Relaxed surfaces of Sc8Co12ZnSi3 (P-3m1)

Miller indices refer to the conventional cell with roughly a = 4.9 Å, c = 15.4 Å. A slab's termination, or an adsorbate's site, needn't be the most stable one. Unless it was free, the lattice is the bulk crystal's, which may come from another functional.

A (0001) slab (48 Co, 32 Sc, 12 Si and 4 Zn atoms, net moment 0.8 μB), relaxed in r2SCAN:
96
Lattice="4.9061 0 0 0 8.4976 0 0 0 47.1233" pbc="T T F"
Zn 0 0.005 7.556
Sc 0 2.898 8.099
Sc 2.453 6.998 8.096
Co 1.26 0.742 9.543
Co 3.646 0.742 9.543
Co 2.453 2.844 9.523
Co 1.219 4.945 9.54
Co 3.687 4.945 9.54
Co 0 7.009 9.544
Sc 0 2.838 10.999
Sc 2.453 7.076 11.014
Si 0 8.494 11.53
Si 2.453 4.246 11.588
Sc 2.453 1.416 12.031
Sc 0 5.663 12.062
Co 0 1.454 13.512
Co 1.188 3.513 13.524
Co 3.718 3.513 13.524
Co 2.453 5.71 13.525
Co 1.264 7.769 13.514
Co 3.642 7.769 13.514
Sc 2.453 1.418 14.961
Sc 0 5.661 14.971
Si 0 -0.001 15.509
Si 2.453 4.247 15.499
Sc 0 2.833 16.037
Sc 2.453 7.079 16.036
Co 1.265 0.73 17.492
Co 3.641 0.73 17.492
Co 2.453 2.792 17.496
Co 1.191 4.976 17.496
Co 3.715 4.976 17.496
Co 0 7.036 17.493
Sc 0 2.832 18.95
Sc 2.453 7.082 18.947
Si 2.453 4.25 19.48
Si 0 8.496 19.471
Sc 2.453 1.415 20.035
Sc 0 5.666 20.037
Co 0 1.455 21.499
Co 1.192 3.52 21.501
Co 3.714 3.52 21.501
Co 2.453 5.706 21.501
Co 1.261 7.771 21.499
Co 3.645 7.771 21.499
Sc 2.453 1.417 23.002
Sc 0 5.664 23.003
Zn 0 -0.001 23.561
Zn 2.453 4.249 23.562
Sc 0 2.831 24.121
Sc 2.453 7.083 24.12
Co 1.261 0.729 25.622
Co 3.645 0.729 25.622
Co 2.453 2.794 25.624
Co 1.192 4.976 25.624
Co 3.714 4.976 25.624
Co 0 7.04 25.623
Sc 0 2.833 27.089
Sc 2.453 7.08 27.086
Si 0 -0.001 27.643
Si 2.453 4.25 27.652
Sc 2.453 1.417 28.174
Sc 0 5.665 28.177
Co 0 1.457 29.627
Co 1.188 3.519 29.631
Co 3.718 3.519 29.631
Co 2.453 5.711 29.63
Co 1.262 7.77 29.627
Co 3.644 7.77 29.627
Sc 2.453 1.416 31.087
Sc 0 5.667 31.087
Si 0 0.002 31.625
Si 2.453 4.249 31.615
Sc 0 2.831 32.162
Sc 2.453 7.085 32.152
Co 1.265 0.735 33.599
Co 3.641 0.735 33.599
Co 2.453 2.794 33.611
Co 1.189 4.977 33.609
Co 3.717 4.977 33.609
Co 0 7.036 33.598
Sc 0 2.833 35.092
Sc 2.453 7.083 35.061
Si 0 0.002 35.535
Si 2.453 4.252 35.593
Sc 2.453 1.41 36.124
Sc 0 5.67 36.11
Co 0 1.405 37.601
Co 1.193 3.507 37.58
Co 3.713 3.507 37.58
Co 2.453 5.737 37.579
Co 1.234 7.802 37.583
Co 3.672 7.802 37.583
Sc 2.453 1.351 39.025
Sc 0 5.748 39.027
Zn 2.453 4.243 39.567

A (0001) slab (24 Co, 16 Sc, 6 Si and 2 Zn atoms, net moment 0.4 μB), relaxed in r2SCAN with the first 34 atoms held:
48
Lattice="4.9061 0 0 -2.453 4.2488 0 0 0 46.5658" pbc="T T F"
Sc 2.453 1.416 12.064
Co 0 1.459 13.518
Co -1.189 3.519 13.518
Co 1.189 3.519 13.518
Sc 2.453 1.416 14.979
Si 0 0 15.506
Sc 0 2.833 16.032
Co 1.264 0.73 17.493
Co 3.643 0.73 17.493
Co 2.453 2.79 17.493
Sc 0 2.833 18.948
Si 0 0 19.476
Sc 2.453 1.416 20.04
Co 0 1.456 21.501
Co -1.192 3.521 21.501
Co 1.192 3.521 21.501
Sc 2.453 1.416 23.004
Zn 0 0 23.562
Sc 0 2.833 24.119
Co 1.261 0.728 25.623
Co 3.645 0.728 25.623
Co 2.453 2.792 25.623
Sc 0 2.833 27.083
Si 0 0 27.647
Sc 2.453 1.416 28.175
Co 0 1.459 29.63
Co -1.189 3.519 29.63
Co 1.189 3.519 29.63
Sc 2.453 1.416 31.091
Si 0 0 31.617
Sc 0 2.833 32.144
Co 1.264 0.73 33.605
Co 3.643 0.73 33.605
Co 2.453 2.79 33.605
Zn 0 0 7.573
Sc 0 2.833 8.086
Co 1.258 0.726 9.57
Co 3.648 0.726 9.57
Co 2.453 2.796 9.57
Sc 0 2.833 11.024
Si 0 0 11.553
Sc 0 2.833 35.053
Si 0 0 35.55
Sc 2.453 1.416 36.12
Co 0 1.431 37.605
Co -1.214 3.534 37.605
Co 1.214 3.534 37.605
Sc 2.453 1.416 38.991
